Relaxed structures from a DFT study of Mn at the coincidence interface of Cu(001) with TiN(001)

They can include metastable forms and reference structures, such as a clean host or a free molecule. Learned potentials proposed many of the starting structures, and made any amorphous part.

A slab (Cu104MnN36Ti36, net moment 4.9 μB), relaxed in r2SCAN with the first 31 atoms held:
177
Lattice="-7.5849 5.0566 0 -5.0566 -7.5849 0 0 0 35.75" pbc="T T F"
Ti -5.434 -5.484 12.796
N -3.381 -5.057 12.801
Ti -8.009 -3.838 12.8
Ti -3.754 -2.96 12.795
Ti -10.541 -2.147 12.797
Ti -6.322 -1.265 12.835
Ti -2.104 -0.383 12.797
N -0.001 -0.001 12.756
Ti -8.89 0.43 12.795
Ti -4.635 1.309 12.8
N -2.529 1.681 12.799
N -9.263 2.527 12.801
Ti -7.211 2.954 12.796
N -5.06 3.374 12.799
N -5.921 -3.395 12.881
N -8.451 -1.667 12.879
N -4.193 -0.863 12.879
N -6.724 0.865 12.881
Cu -6.232 -3.709 14.977
Cu -8.767 -1.352 14.977
Cu -3.877 -1.178 14.977
Cu -6.413 1.179 14.977
Cu -6.346 -6.317 15.24
Cu -1.272 -1.289 15.243
Cu -11.373 -1.241 15.243
Cu -6.299 3.787 15.24
Cu -8.835 -3.83 15.317
Cu -3.756 -3.778 15.316
Cu -8.888 1.248 15.316
Cu -3.809 1.3 15.317
Cu -6.322 -1.265 15.42
N -5.481 -5.481 6.497
N -8.008 -3.793 6.499
N -3.796 -2.952 6.499
N -10.538 -2.109 6.498
N -6.323 -1.267 6.51
N -2.108 -0.425 6.498
N -8.849 0.419 6.499
N -4.637 1.26 6.5
N -7.165 2.948 6.497
Ti -1.691 -2.531 6.649
Ti -10.955 -0.002 6.648
Ti -0.002 -0.002 6.64
Ti -2.531 1.687 6.649
Ti -5.058 3.366 6.649
Ti -5.899 -3.369 6.661
Ti -8.425 -1.69 6.661
Ti -4.22 -0.843 6.661
Ti -6.746 0.836 6.661
N -5.9 -3.37 8.628
N -1.689 -2.53 8.605
N -8.426 -1.689 8.629
N -4.219 -0.844 8.629
N -10.956 -0.003 8.605
N -0.002 -0.002 8.594
N -6.745 0.838 8.628
N -2.53 1.685 8.606
N -5.059 3.367 8.606
Ti -5.478 -5.476 8.655
Ti -8.005 -3.793 8.66
Ti -3.796 -2.949 8.66
Ti -10.532 -2.111 8.656
Ti -6.323 -1.266 8.674
Ti -2.114 -0.422 8.656
Ti -8.85 0.416 8.66
Ti -4.64 1.261 8.66
Ti -7.167 2.943 8.655
Ti -5.904 -3.372 10.73
Ti -1.688 -2.527 10.706
Ti -8.428 -1.687 10.731
Ti -4.217 -0.845 10.731
Ti -10.957 -0.005 10.706
Ti -0.002 -0.002 10.709
Ti -6.742 0.84 10.73
Ti -2.529 1.684 10.707
Ti -5.06 3.369 10.707
N -5.477 -5.479 10.764
N -8.006 -3.792 10.775
N -3.797 -2.95 10.774
N -10.535 -2.111 10.765
N -6.323 -1.266 10.804
N -2.111 -0.42 10.765
N -8.849 0.418 10.773
N -4.639 1.261 10.776
N -7.169 2.947 10.764
Cu -7.554 -5.035 17
Cu -5.082 -5.044 16.961
Cu -7.584 -2.555 16.999
Cu -10.1 -2.506 16.961
Cu -5.033 -2.527 16.998
Cu -2.551 -2.498 17.002
Cu -10.094 -0.033 17.001
Cu -7.612 -0.004 16.998
Cu -5.062 0.024 17.001
Cu -2.545 -0.025 16.962
Cu -0.002 -0.002 16.988
Cu -7.564 2.513 16.962
Cu -5.091 2.505 17.001
Cu -6.324 -6.329 18.769
Cu -8.863 -3.797 18.778
Cu -6.312 -3.79 18.789
Cu -3.792 -3.807 18.776
Cu -11.385 -1.263 18.77
Cu -8.848 -1.276 18.787
Cu -6.324 -1.267 18.782
Cu -3.798 -1.256 18.789
Cu -1.26 -1.268 18.772
Cu -8.855 1.274 18.779
Cu -6.335 1.259 18.789
Cu -3.782 1.267 18.778
Cu -6.319 3.798 18.769
Cu -7.583 -5.056 20.57
Cu -5.06 -5.066 20.571
Cu -10.123 -2.525 20.571
Cu -7.59 -2.535 20.573
Cu -5.052 -2.533 20.572
Cu -2.535 -2.531 20.57
Cu -10.114 -0.005 20.572
Cu -7.595 -0.002 20.572
Cu -5.059 0.004 20.569
Cu -2.523 -0.004 20.569
Cu 0 0 20.571
Cu -7.583 2.534 20.57
Cu -5.061 2.525 20.569
Cu -6.323 -1.266 22.346
Cu -6.323 -6.325 22.361
Cu -8.855 -3.797 22.352
Cu -6.321 -3.793 22.357
Cu -3.795 -3.799 22.358
Cu -11.381 -1.265 22.371
Cu -8.853 -1.268 22.362
Cu -3.796 -1.263 22.356
Cu -1.267 -1.268 22.355
Cu -8.851 1.266 22.353
Cu -6.325 1.261 22.356
Cu -3.792 1.262 22.351
Cu -6.321 3.792 22.361
Cu -7.591 -5.058 24.144
Cu -5.066 -5.052 24.15
Cu -10.11 -2.537 24.15
Cu -7.583 -2.53 24.143
Cu -5.058 -2.524 24.146
Cu -2.533 -2.528 24.143
Cu -10.108 0.004 24.149
Cu -7.583 -0.004 24.146
Cu -5.06 -0.002 24.146
Cu -2.536 -0.002 24.148
Cu -7.587 2.523 24.145
Cu -5.06 2.518 24.146
Cu -0.009 -0.009 24.15
Cu -6.325 -6.322 25.938
Cu -8.85 -3.798 25.942
Cu -6.325 -3.791 25.943
Cu -3.795 -3.795 25.938
Cu -11.38 -1.266 25.913
Cu -8.85 -1.269 25.939
Cu -6.322 -1.268 25.949
Cu -3.795 -1.264 25.95
Cu -1.27 -1.27 25.942
Cu -8.849 1.264 25.943
Cu -6.326 1.259 25.949
Cu -3.796 1.263 25.948
Cu -6.323 3.789 25.938
Cu -7.588 -5.058 27.683
Cu -5.075 -5.044 27.7
Cu -10.101 -2.547 27.699
Cu -7.587 -2.532 27.684
Cu -5.057 -2.532 27.684
Cu -2.53 -2.531 27.683
Cu -10.102 0.013 27.7
Cu -7.59 -0.003 27.684
Cu -5.06 -0.002 27.679
Cu -2.529 -0.003 27.684
Cu -0.018 -0.018 27.697
Cu -7.589 2.526 27.685
Cu -5.061 2.526 27.682
Mn -11.382 -1.271 29.447
